Relaxed crystal structures

CdZn2Se3 (Cc), relaxed in r2SCAN:
{"group": "Cc", "cell": {"a": 7.118, "b": 12.372, "c": 7.097, "beta": 109.14}, "sites": [["Cd", "4a", 0, 0.0867, 0], ["Zn", "4a", 0.0003, 0.4169, 0.0021], ["Zn", "4a", 0.0014, 0.2544, 0.503], ["Se", "4a", 0.1069, 0.4184, 0.3695], ["Se", "4a", 0.1346, 0.2614, 0.8713], ["Se", "4a", 0.1373, 0.0937, 0.3926]]}

MgZnSe2 (Pmn21), relaxed in r2SCAN:
{"group": "Pmn2_1", "cell": {"a": 4.097, "b": 8.232, "c": 5.804}, "sites": [["Mg", "2a", 0, 0.1312, 0], ["Zn", "2a", 0, 0.6189, 0.0042], ["Se", "2a", 0, 0.383, 0.264], ["Se", "2a", 0, 0.868, 0.2379]]}

Cd2Zn2TeSe3 (C2), relaxed in r2SCAN:
{"group": "C2", "cell": {"a": 13.269, "b": 6.03, "c": 6.039, "beta": 116.49}, "sites": [["Cd", "4c", 0.1292, 0, 0.869], ["Zn", "4c", 0.1301, 0.5226, 0.392], ["Te", "2a", 0, 0.2896, 0], ["Se", "2b", 0, 0.7364, 0.5], ["Se", "4c", 0.25, 0.2642, 0.7226]]}

Cd2Zn2TeSe3 (C2), relaxed in HSEsol:
{"group": "C2", "cell": {"a": 13.178, "b": 5.973, "c": 5.98, "beta": 116.49}, "sites": [["Cd", "4c", 0.129, 0, 0.8691], ["Zn", "4c", 0.1302, 0.5225, 0.3923], ["Te", "2a", 0, 0.2879, 0], ["Se", "2b", 0, 0.7377, 0.5], ["Se", "4c", 0.2499, 0.2635, 0.7246]]}

MgZnSe2 (I-42d), relaxed in r2SCAN:
{"group": "I-42d", "cell": {"a": 5.819, "c": 11.572}, "sites": [["Mg", "4a", 0, 0, 0], ["Zn", "4b", 0, 0, 0.5], ["Se", "8d", 0.2656, 0.25, 0.125]]}
